Relaxed surfaces of RbLa3Hf4Te2Sb2O24 (P-3)

Miller indices refer to the conventional cell with roughly a = 5.4 Å, c = 21.6 Å. A slab's termination, or an adsorbate's site, needn't be the most stable one. Unless it was free, the lattice is the bulk crystal's, which may come from another functional.

A (0001) slab (8 Hf, 6 La, 48 O, 2 Rb, 4 Sb and 4 Te atoms), relaxed in r2SCAN:
72
Lattice="5.3976 0 0 0 9.349 0 0 0 37.5241" pbc="T T F"
Rb 0.04 9.284 8.282
O 1.747 2.767 9.928
O 2.113 0.07 9.992
O 4.296 1.707 9.98
O 4.768 4.81 9.988
O 1.549 6.497 9.998
O 4.439 7.546 10.055
Hf 0.018 3.145 10.896
Te 2.709 1.561 11.036
Te 5.396 6.237 11.061
Hf 2.689 7.77 11.059
O 3.641 2.885 12.13
O 3.366 0.126 12.203
O 1.113 1.727 12.162
O 0.717 4.772 12.153
O 3.793 6.331 12.197
O 0.891 7.554 12.229
La 0.014 0.065 13.624
La 2.693 4.613 13.614
O 4.425 1.767 15.096
O 1.624 2.957 15.09
O 4.688 4.609 15.074
O 1.802 6.409 15.076
O 4.379 7.696 15.083
O 1.98 9.286 15.1
Hf 0.023 6.234 16.148
Hf 2.679 1.558 16.229
Sb 5.378 3.118 16.206
Sb 2.722 7.791 16.181
O 0.907 1.742 17.311
O 3.721 3.01 17.304
O 0.712 4.615 17.287
O 3.679 6.442 17.287
O 1.078 7.627 17.294
O 3.407 9.286 17.31
La 2.691 4.732 18.758
La 0.007 9.291 18.767
O 1.987 0.059 20.237
O 4.375 1.664 20.22
O 1.792 2.933 20.213
O 4.689 4.737 20.214
O 1.621 6.397 20.23
O 4.418 7.582 20.237
Sb 2.719 1.557 21.318
Hf 0.02 3.116 21.296
Sb 5.375 6.233 21.343
Hf 2.676 7.789 21.376
O 1.075 1.717 22.434
O 3.672 2.908 22.429
O 0.718 4.737 22.424
O 3.717 6.327 22.442
O 0.897 7.614 22.448
O 3.408 0.065 22.45
La 0.006 0.061 23.91
La 2.685 4.61 23.9
O 4.73 4.549 25.322
O 1.808 6.47 25.295
O 4.303 7.693 25.327
O 4.456 1.79 25.394
O 1.586 2.948 25.362
O 1.982 9.252 25.371
Te 5.387 3.114 26.488
Hf 0.01 6.254 26.465
Te 2.701 7.786 26.463
Hf 2.681 1.529 26.628
O 3.8 2.967 27.544
O 0.586 4.604 27.532
O 3.657 6.478 27.469
O 1.15 7.527 27.526
O 3.328 9.214 27.536
O 0.952 1.907 27.596
Rb 2.659 4.739 29.242

A (11-20) slab (16 Hf, 12 La, 96 O, 4 Rb, 8 Sb and 8 Te atoms), relaxed in r2SCAN with the first 56 atoms held:
144
Lattice="9.349 0 0 0 21.6241 0 0 0 26.243" pbc="T T F"
O 0.102 2.044 11.142
O 9.284 7.135 11.055
O 0.061 12.276 11.064
O 9.244 17.397 11.09
Rb 4.674 0 11.772
Hf 7.791 3.017 11.772
Te 1.558 3.101 11.772
La 4.674 5.665 11.772
Hf 1.558 8.237 11.772
Sb 7.791 8.242 11.772
La 4.674 10.812 11.772
Sb 1.558 13.382 11.772
Hf 7.791 13.387 11.772
La 4.674 15.959 11.772
Te 7.791 18.524 11.772
Hf 1.558 18.607 11.772
O 9.247 19.58 12.402
O 0.105 4.228 12.454
O 9.288 9.348 12.481
O 0.065 14.489 12.489
O 2.876 4.228 12.69
O 6.429 9.348 12.714
O 2.926 14.489 12.707
O 6.518 19.58 12.718
O 2.981 9.348 12.82
O 6.359 14.489 12.819
O 6.369 4.228 12.871
O 2.934 19.58 12.895
O 1.741 2.044 13.348
O 7.665 7.135 13.424
O 1.693 12.276 13.423
O 7.655 17.397 13.372
O 7.506 2.044 13.525
O 1.749 7.135 13.536
O 7.595 12.276 13.529
O 1.799 17.397 13.553
O 4.777 2.044 13.841
O 4.61 7.135 13.754
O 4.736 12.276 13.762
O 4.57 17.397 13.789
Rb 0 0 14.471
Hf 3.116 3.017 14.471
Te 6.233 3.101 14.471
La 0 5.665 14.471
Sb 3.116 8.242 14.471
Hf 6.233 8.237 14.471
La 0 10.812 14.471
Hf 3.116 13.387 14.471
Sb 6.233 13.382 14.471
La 0 15.959 14.471
Te 3.116 18.524 14.471
Hf 6.233 18.607 14.471
O 4.572 19.58 15.101
O 4.779 4.228 15.153
O 4.613 9.348 15.179
O 4.739 14.489 15.188
O 7.376 3.329 7.756
O 1.592 3.533 7.852
O 1.935 17.219 8.109
Rb 9.258 1.278 8.241
O 7.71 6.99 8.193
O 1.658 12.08 8.171
O 4.74 12.276 8.235
O 7.671 12.357 8.208
O 7.623 17.091 8.18
O 4.735 2.365 8.322
O 1.731 7.226 8.258
O 4.62 7.231 8.268
O 4.518 19.172 8.461
La 0.092 5.69 8.861
Hf 3.015 3.326 9.035
Te 6.179 3.309 9.109
Hf 6.32 7.956 9.076
Sb 3.147 8.127 9.149
La 9.333 10.912 9.132
Hf 3.056 13.021 9.072
Sb 6.225 13.137 9.139
Hf 6.309 18.116 9.067
La 9.306 15.934 9.221
Te 3.178 18.021 9.167
O 4.662 16.83 9.285
O 4.756 4.512 9.629
O 4.591 9.363 9.705
O 4.776 14.251 9.847
O 1.809 9.356 10.03
O 1.719 14.39 10.045
O 7.552 14.462 10.002
O 2.21 19.444 9.98
O 7.607 9.301 10.079
O 7.492 19.434 10.112
O 7.385 4.381 10.227
O 6.529 1.995 10.442
O 1.749 4.398 10.353
O 2.767 2.09 10.668
O 3.049 7.114 10.826
O 6.45 12.13 10.8
O 2.718 17.148 10.848
O 6.351 7.126 10.894
O 2.911 12.181 10.872
O 6.485 17.344 10.974
O 7.538 4.281 15.269
O 7.673 14.498 15.349
O 1.957 4.476 15.395
O 1.763 9.443 15.371
O 7.574 9.494 15.443
O 1.626 14.51 15.417
O 1.908 19.534 15.575
O 7.494 19.629 15.801
O 2.926 17.226 15.89
O 6.638 17.244 16.016
O 6.532 2.19 16.131
O 2.956 7.235 16.198
O 6.471 7.163 16.241
O 2.866 12.269 16.213
O 6.416 12.323 16.164
O 2.465 2.18 16.263
O 9.247 7.373 16.396
O 0.084 12.261 16.538
O 9.267 17.112 16.614
O 0.012 4.794 16.958
La 4.717 5.69 17.022
Te 1.496 3.603 17.076
Sb 7.799 8.487 17.104
La 4.69 10.712 17.111
Sb 1.527 13.497 17.094
Te 7.844 18.315 17.134
Hf 7.714 3.508 17.176
Hf 1.619 8.603 17.171
Hf 7.704 13.668 17.167
Hf 1.659 18.298 17.208
La 4.583 15.934 17.382
O 0.157 2.452 17.782
O 9.289 19.259 17.921
O 6.352 9.267 18.035
O 9.284 9.348 18.008
O 0.054 14.393 17.975
O 2.944 14.398 17.985
O 6.313 14.634 18.049
Rb 4.765 20.346 18.002
O 2.74 4.405 18.134
O 6.401 4.533 18.063
O 3.016 9.545 18.072
O 3.082 18.091 18.391
O 6.648 18.295 18.487

A (10-13) slab (12 Hf, 9 La, 72 O, 3 Rb, 6 Sb and 6 Te atoms), relaxed in r2SCAN with the first 43 atoms held:
108
Lattice="5.3976 0 0 2.6988 25.7732 0 0 0 28.944" pbc="T T F"
Hf 2.699 24.914 12.163
La 2.699 2.21 12.296
O 6.997 16.218 12.257
Hf 5.398 5.215 12.388
O 3.641 6.254 12.828
Te 5.398 17.237 12.756
O 6.973 23.348 12.787
O 3.616 0.025 13.023
O 3.416 12.192 13.121
Rb 2.699 20.686 13.136
O 4.681 3.408 13.15
O 4.48 15.575 13.248
O 4.456 9.345 13.443
O 3.822 18.024 13.484
Te 5.398 24.136 13.515
Hf 2.699 10.384 13.883
La 5.398 13.39 13.975
O 3.798 25.155 14.014
Hf 2.699 16.459 14.108
O 4.768 22.457 14.162
O 0.708 5.266 14.351
O 6.344 17.431 14.399
O 1.652 2.527 14.509
O 1.65 8.678 14.473
O 6.333 11.205 14.642
O 2.017 14.539 14.845
Sb 5.398 3.524 15.006
La 2.699 6.528 15.096
Sb 5.398 9.532 15.187
O 6.08 24.29 15.348
O 4.463 1.851 15.55
O 3.747 4.378 15.72
O 3.746 10.529 15.684
O 4.689 7.79 15.842
O 7.151 21.398 15.794
O 3.329 16.372 16.031
Hf 5.398 22.37 16.085
O 4.299 13.674 16.179
La 2.699 25.44 16.218
Hf 2.699 2.672 16.31
O 0.942 3.711 16.75
Te 2.699 14.694 16.678
O 4.274 20.805 16.709
O 2.678 20.104 7.054
O 4.522 0.676 7.794
Hf 2.742 1.43 8.377
O 3.843 17.977 8.694
Te 2.504 19.371 8.666
O 4.39 25.642 8.767
O 1.001 2.337 8.873
O 6.766 17.858 9.117
O 6.222 14.642 9.307
O 6.394 20.325 9.357
Rb 5.163 22.776 9.383
Te 5.464 0.754 9.48
O 1.616 11.709 9.624
O 3.755 1.7 10.017
La 2.579 15.852 10.031
O 3.615 20.171 10.007
Hf 5.546 13.017 10.075
Hf 5.179 18.804 10.072
O 7.517 24.889 10.131
O 3.497 7.661 10.326
O 4.386 11.149 10.542
O 3.61 13.643 10.569
O 4.25 4.886 10.688
O 4.612 16.996 11.008
Sb 2.785 6.087 11.115
La 5.227 9.054 11.218
Sb 2.723 11.965 11.204
O 0.71 1.023 11.268
O 1.749 4.401 11.569
O 1.039 6.893 11.602
O 6.474 13.058 11.838
O 4.454 23.979 11.84
O 2.025 10.235 11.939
O 5.97 18.883 11.971
O 3.601 23.324 16.695
O 6.095 9.677 17.038
O 2.008 0.939 17.178
O 1.825 12.98 17.187
Rb 5.663 18.35 17.152
O 1.704 6.756 17.251
O 6.517 15.386 17.456
Te 2.729 21.675 17.502
O 6.559 22.989 17.738
Hf 5.407 7.909 17.875
La 2.905 10.851 17.874
Hf 5.311 13.71 17.915
O 3.427 2.89 18.225
O 3.686 14.832 18.31
O 4.405 0.095 18.41
O 7.197 20.369 18.379
O 4.369 6.15 18.515
O 3.626 8.613 18.621
O 4.696 12.013 18.628
Sb 2.769 1.18 19.046
La 5.522 3.957 19.023
Sb 2.61 6.887 18.976
O 3.654 22.25 19.074
O 1.177 8.098 19.493
O 1.13 1.988 19.743
O 4.584 25.277 19.675
O 1.916 5.34 19.798
La 5.662 23.095 19.82
Hf 5.346 0.111 20.173
O 3.932 1.521 20.569
O 7.288 24.309 20.934

A (01-12) slab (12 Hf, 9 La, 72 O, 3 Rb, 6 Sb and 6 Te atoms), relaxed in r2SCAN:
108
Lattice="5.3976 0 0 0 23.5586 0 0 0 28.7925" pbc="T T F"
O 3.331 20.772 7.95
O 1.166 9.282 8.058
Te 4.924 19.707 8.202
Sb 2.788 8.34 8.522
O 0.636 15.447 8.521
O 2.738 2.751 8.557
La 2.249 16.791 8.795
O 4.373 7.31 8.916
O 0.498 21.186 8.864
O 3.766 9.89 9.17
O 1.105 18.733 9.227
O 2.483 1.729 9.494
O 4.513 13.021 9.525
Hf 2.267 20.448 9.634
O 3.919 19.005 9.708
Hf 0.09 8.845 9.809
Rb 5.226 0.232 10.044
O 1.863 7.815 10.15
Hf 5.379 14.587 10.196
O 3.763 15.919 10.264
O 1.341 4.91 10.439
Hf 2.906 3.54 10.453
La 2.961 11.809 10.503
O 3.147 21.84 10.775
O 4.767 2.804 10.912
O 0.771 10.481 10.882
O 1.774 13.851 10.971
O 1.204 16.405 11.111
O 4.045 5.14 11.341
O 4.759 8.467 11.742
O 1.785 19.89 11.662
Te 0.273 4.184 11.859
Sb 2.73 15.345 11.874
La 5.314 18.33 12.014
O 1.814 3.056 12.09
O 4.363 14.301 12.205
La 2.815 6.954 12.251
O 1.057 22.506 12.355
O 3.946 11.135 12.526
Te 2.614 21.421 12.574
Sb 0.166 9.999 12.726
O 3.372 17.045 12.748
O 0.824 5.767 12.914
O 4.226 20.402 13.004
O 1.821 9.023 13.209
O 3.596 22.879 13.289
O 1.145 11.559 13.486
O 4.981 3.671 13.575
O 1.909 14.992 13.625
Hf 5.319 22.069 13.977
Hf 2.844 10.528 14.185
O 1.737 20.91 14.242
O 0.741 17.747 14.323
Rb 2.699 1.855 14.396
La 0 13.634 14.396
O 4.656 9.522 14.47
O 3.66 6.359 14.551
Hf 2.554 16.74 14.607
Hf 0.079 5.199 14.815
O 0.417 0.039 15.217
O 3.489 12.277 15.167
O 4.253 15.709 15.307
O 1.802 4.389 15.504
O 3.577 18.246 15.584
O 1.172 6.866 15.789
O 4.573 21.501 15.879
O 2.026 10.224 16.044
Sb 5.232 17.269 16.067
Te 2.784 5.848 16.218
O 1.452 16.133 16.267
O 4.341 4.763 16.438
La 2.583 20.314 16.542
O 1.035 12.967 16.588
O 3.583 0.654 16.702
La 0.084 8.939 16.778
Sb 2.668 11.923 16.919
Te 5.125 23.084 16.934
O 3.612 7.379 17.13
O 0.639 18.802 17.05
O 1.352 22.129 17.452
O 4.193 10.864 17.681
O 3.624 13.418 17.821
O 0.63 0.906 17.881
O 4.627 16.787 17.91
O 2.251 5.429 18.018
Hf 2.492 0.17 18.339
La 2.436 15.459 18.29
O 4.056 22.358 18.354
O 1.634 11.35 18.529
Hf 0.019 12.682 18.596
O 3.534 19.454 18.643
Rb 0.172 3.478 18.749
Hf 5.307 18.423 18.983
O 1.479 8.264 19.084
Hf 3.131 6.821 19.159
O 2.915 1.981 19.299
O 0.884 14.248 19.267
O 4.293 8.535 19.565
O 1.631 17.379 19.623
O 4.899 6.083 19.928
O 1.025 19.959 19.876
La 3.149 10.477 19.998
O 2.66 0.959 20.236
O 4.761 11.822 20.271
Sb 2.609 18.928 20.271
Te 0.474 7.561 20.59
O 4.232 17.987 20.735
O 2.067 6.496 20.843

A (2-1-11) slab (16 Hf, 12 La, 96 O, 4 Rb, 8 Sb and 8 Te atoms), relaxed in r2SCAN with the first 59 atoms held:
144
Lattice="9.349 0 0 4.6745 21.7919 0 0 0 28.3352" pbc="T T F"
O 6.368 11.309 11.97
O 2.92 11.296 12.075
La 4.674 4.619 12.191
O 11.192 18.644 12.175
O 9.41 11.267 12.307
O 7.608 18.622 12.351
Hf 1.558 7.171 12.51
Sb 7.791 7.176 12.51
O 12.329 16.396 12.553
O 9.454 3.108 12.69
O 6.473 16.374 12.733
La 4.674 9.726 12.829
O 2.876 3.079 12.924
O 9.244 16.344 12.967
O 6.369 3.056 13.104
Hf 7.791 12.281 13.147
Sb 10.907 12.276 13.147
O 1.741 0.83 13.306
O 9.288 8.185 13.35
O 7.506 0.808 13.482
La 4.674 14.833 13.466
O 6.429 8.156 13.582
O 2.981 8.143 13.688
O 4.777 0.769 13.796
Te 7.791 17.378 13.784
Hf 10.907 17.461 13.794
O 7.665 5.873 14.012
O 9.414 13.286 13.995
O 1.749 5.859 14.123
O 2.926 13.259 14.212
Rb 4.674 20.455 14.168
O 4.61 5.832 14.34
O 6.359 13.245 14.323
Hf 3.116 1.657 14.541
O 9.247 18.349 14.539
Te 6.233 1.74 14.552
O 11.042 10.975 14.648
O 7.595 10.962 14.753
La 9.349 4.285 14.869
O 6.518 18.31 14.853
O 4.736 10.933 14.985
O 12.283 18.288 15.029
Sb 3.116 6.842 15.188
Hf 6.233 6.837 15.188
O 7.655 16.062 15.232
O 4.779 2.774 15.368
O 11.148 16.039 15.411
La 9.349 9.392 15.507
O 7.55 2.744 15.602
O 4.57 16.01 15.645
O 1.694 2.722 15.782
Hf 3.116 11.947 15.826
Sb 6.233 11.942 15.825
O 6.415 0.496 15.984
O 4.613 7.851 16.028
La 9.349 14.499 16.144
O 2.831 0.474 16.16
O 1.754 7.822 16.26
O 7.656 7.809 16.366
O 1.637 3.517 8.092
O 4.532 1.721 8.322
O 7.707 6.382 8.77
O 4.621 6.646 8.944
O 1.723 6.892 8.865
Te 6.134 2.591 9.099
Hf 2.999 2.726 9.174
Rb 4.956 21 9.188
La 9.566 5.132 9.338
O 11.008 11.547 9.424
O 4.743 11.788 9.493
O 7.675 11.786 9.484
O 6.724 19.167 9.7
Hf 6.348 7.232 9.792
Sb 3.173 7.493 9.918
O 4.743 3.669 9.953
O 7.719 16.49 10.033
O 11.153 16.903 10.008
La 9.34 10.245 10.176
O 6.425 1.211 10.389
O 7.513 3.547 10.376
Hf 3.057 12.399 10.423
O 4.613 16.638 10.435
Sb 6.238 12.537 10.477
O 2.696 1.257 10.609
O 4.638 8.607 10.612
O 1.739 3.595 10.659
La 9.329 15.269 10.901
Hf 6.415 17.658 10.872
O 7.628 8.44 10.966
O 1.855 8.573 11.008
O 9.419 1.171 11.078
Te 12.466 17.59 11.091
O 4.323 19.031 11.186
O 4.78 13.628 11.263
Rb 9.113 20.745 11.323
O 3.037 6.197 11.396
O 6.359 6.178 11.501
O 7.588 13.619 11.548
O 11.079 13.569 11.611
O 9.291 6.174 11.677
Hf 7.747 2.088 11.774
Te 1.537 2.12 11.87
Te 12.484 17.011 16.465
Hf 6.247 17.059 16.534
O 2.945 5.524 16.731
O 4.733 12.924 16.68
O 6.412 5.463 16.791
O 7.664 12.927 16.849
Rb 9.399 19.981 16.845
O 0.205 0.245 16.938
O 11.006 12.908 16.974
O 9.219 5.486 17.071
Hf 7.793 1.436 17.248
Te 1.583 1.541 17.234
O 2.818 10.509 17.313
O 4.586 17.951 17.259
La 4.623 3.953 17.357
O 6.391 10.658 17.372
O 9.39 10.479 17.723
O 12.303 15.539 17.702
O 11.252 17.828 17.684
O 9.458 2.528 17.919
Sb 7.775 6.592 17.865
Hf 1.602 6.739 17.922
O 7.647 17.877 17.89
O 6.498 15.578 17.981
La 4.661 8.934 18.144
O 2.922 2.265 18.273
O 6.446 2.627 18.312
Sb 10.852 11.591 18.425
O 9.286 15.437 18.398
Hf 7.674 11.87 18.549
O 6.324 7.317 18.839
O 6.646 1.326 18.907
O 9.274 7.334 18.85
O 3.02 7.554 18.899
La 4.431 13.952 19
Hf 11.005 16.406 19.16
Te 7.87 16.529 19.204
O 9.404 12.427 19.408
O 2.971 12.126 19.486
O 6.306 12.704 19.569
O 9.466 17.404 20.01
O 12.311 15.478 20.231

A (10-13) slab (12 Hf, 9 La, 72 O, 3 Rb, 6 Sb and 6 Te atoms), relaxed in r2SCAN with the first 45 atoms held:
108
Lattice="5.3976 0 0 2.6988 25.7732 0 0 0 29.5357" pbc="T T F"
O 1.652 2.527 12.219
O 6.333 11.205 12.353
O 2.017 14.539 12.555
Sb 5.398 3.524 12.716
La 2.699 6.528 12.807
Sb 5.398 9.532 12.898
O 6.08 24.29 13.058
O 4.463 1.851 13.261
O 3.747 4.378 13.431
O 3.746 10.529 13.394
O 7.151 21.398 13.504
O 4.689 7.79 13.552
O 3.329 16.372 13.742
Hf 5.398 22.37 13.795
O 4.299 13.674 13.889
La 2.699 25.44 13.928
Hf 2.699 2.672 14.02
Te 2.699 14.694 14.388
O 4.274 20.805 14.419
O 0.942 3.711 14.46
O 3.616 23.255 14.655
O 1.982 0.864 14.782
O 6.114 9.648 14.753
Rb 5.398 18.143 14.768
O 1.781 13.031 14.88
O 1.757 6.802 15.076
O 6.521 15.481 15.116
Te 2.699 21.592 15.148
Hf 5.398 7.841 15.515
La 2.699 10.846 15.607
O 6.497 22.612 15.647
Hf 5.398 13.916 15.741
O 7.467 19.913 15.794
O 3.407 2.723 15.984
O 3.645 14.888 16.031
O 4.349 6.134 16.105
O 7.049 25.756 16.141
O 3.634 8.661 16.275
O 4.715 11.995 16.477
Sb 2.699 0.981 16.638
La 5.398 3.985 16.729
Sb 2.699 6.988 16.82
O 3.381 21.747 16.98
O 4.463 25.081 17.183
O 1.047 7.986 17.316
O 4.264 4.984 8.126
O 5.175 0.466 8.378
Sb 2.693 5.646 8.885
O 1.122 6.64 9.004
O 0.755 1.082 9.29
O 1.719 4.048 9.305
O 4.622 24.002 9.513
Hf 2.859 24.907 9.873
Hf 5.391 5.069 10.014
La 2.702 1.898 10.238
O 6.832 15.639 10.258
Te 5.363 16.986 10.263
O 7.107 23.317 10.447
O 3.643 6.11 10.478
O 4.636 3.362 10.815
O 6.499 25.726 10.835
O 3.535 12.132 10.92
O 4.336 15.473 10.927
O 3.769 17.931 11.011
Rb 2.686 20.467 11.123
O 4.358 9.262 11.248
Te 5.519 24.063 11.206
Hf 2.82 10.498 11.648
O 3.935 25.181 11.645
La 5.291 13.376 11.686
Hf 2.619 16.415 11.737
O 6.377 17.711 11.726
O 4.839 22.406 11.802
O 0.716 5.224 11.895
O 1.66 8.645 12.206
O 1.084 1.897 17.297
O 1.933 5.313 17.522
O 5.983 13.848 17.714
O 1.626 11.148 17.764
O 4.431 18.573 17.754
Hf 2.777 19.856 17.8
La 5.501 22.932 17.86
Hf 2.722 25.762 18.147
Te 5.387 12.145 18.324
O 3.704 1.229 18.354
Rb 2.722 15.719 18.49
O 7.04 18.316 18.497
O 6.442 20.779 18.593
O 7.19 24.128 18.636
O 3.395 7.169 18.664
O 4.495 10.451 18.656
O 4.266 4.257 18.937
O 3.807 12.834 19.146
Te 5.434 19.258 19.241
O 3.944 20.588 19.296
Hf 2.591 5.453 19.536
La 5.271 8.296 19.514
Hf 2.673 11.165 19.558
O 0.906 0.459 19.861
O 6.367 12.189 19.964
O 1.545 3.725 20.118
O 1.877 9.297 20.21
La 2.659 1.658 20.331
O 0.809 6.159 20.274
Sb 5.179 4.45 20.652
O 3.155 9.638 20.863
O 3.762 5.704 21.137
O 4.54 2.925 21.523

A (01-13) slab (12 Hf, 9 La, 72 O, 3 Rb, 6 Sb and 6 Te atoms), relaxed in r2SCAN with the first 43 atoms held:
108
Lattice="5.3976 0 0 -2.6988 25.7732 0 0 0 28.9435" pbc="T T F"
O -0.942 11.255 12.12
O 2.069 24.889 12.208
O 3.407 7.876 12.293
Te 0 18.933 12.478
O 3.616 1.982 12.615
La 2.699 15.933 12.566
Sb 0 12.923 12.661
O 0.946 20.512 12.971
Hf 0 0.836 13.071
O 1.65 11.922 13.15
O 1.6 18.061 13.206
O 0.717 14.665 13.312
Rb 0 23.23 13.406
O 1.982 6.022 13.5
O 1.099 2.625 13.606
O 1.048 8.764 13.662
Hf 2.699 19.85 13.74
O 1.753 0.174 13.84
La 0 4.753 14.245
Sb 2.699 7.763 14.15
O -0.918 18.704 14.197
Te 2.699 1.754 14.333
O -0.708 12.81 14.519
O -2.069 21.571 14.604
O 3.641 9.432 14.692
O 4.274 0.768 14.755
O 3.634 15.651 14.833
O 3.381 3.49 14.94
O 4.351 6.903 14.859
Hf 0 14.623 15.273
La 2.699 11.615 15.367
Hf 0 8.606 15.461
O 2.017 19.74 15.794
O 1.764 7.578 15.9
O 1.047 16.327 15.875
O 1.757 13.798 16.042
O 1.123 22.462 15.978
O 2.069 1.659 16.13
O 0.708 10.42 16.215
Te 2.699 21.476 16.4
O 0.918 4.526 16.537
La 0 18.477 16.488
Sb 2.699 15.467 16.583
O 2.519 14.856 7.743
O 0.873 17.206 8.055
O -0.416 22.432 8.355
Te 2.43 16.374 8.721
O 3.445 17.962 8.662
O -1.558 25.432 8.849
La -0.487 13.698 9.216
Hf -0.036 24.022 9.231
Rb 2.737 20.992 9.257
O 3.469 12.237 9.431
O 4.598 3.527 9.588
O 3.879 0.18 9.715
O 3.849 6.277 9.845
O -1.453 15.783 9.808
Hf -0.234 17.507 9.756
O 1.866 23.515 9.796
La 2.809 2.151 10.341
O 1.391 16.175 10.304
Sb -0.106 5.087 10.388
Te -2.623 25.066 10.397
O 0.61 19.06 10.64
O 0.898 6.81 10.727
O 1.862 10.129 10.765
O 1.654 4.345 10.853
O 0.972 13.089 10.91
O -1.105 23.985 10.93
O 0.715 1.037 11.11
Hf 2.658 11.831 11.215
Hf 2.68 6.123 11.455
La 0.077 9.085 11.484
O -0.755 17.278 11.821
O 3.82 13.801 11.851
O -1.578 19.902 12.032
O 4.39 4.982 12.118
O -1.743 23.013 16.941
Hf 2.683 3.325 17.027
O -1.063 14.414 17.053
O -1.093 20.534 17.06
O 3.429 17.148 17.328
O -0.691 8.459 17.4
O 3.774 5.191 17.487
Rb 2.561 25.479 17.499
O 3.816 11.301 17.564
Hf 0.089 22.381 17.683
O 1.747 21.171 18.049
O 4.378 2.841 18.106
La 2.674 7.345 18.057
Sb 0.052 10.184 18.13
Te 0.03 4.416 18.183
O 1.979 15.27 18.439
O 0.419 23.987 18.585
O 1.525 3.379 18.712
O 1.711 9.328 18.762
O 0.968 11.821 18.788
O 0.887 18.052 18.804
O 0.53 5.964 19.028
La -0.142 13.984 19.163
Hf 2.885 11.19 19.32
Hf 2.655 17.064 19.268
O 4.354 9.862 19.711
O -1.026 16.075 20.041
O -1.646 18.66 20.028
O 3.566 12.801 20.084
Sb -0.039 17.701 20.48
O 1.559 16.758 21.034
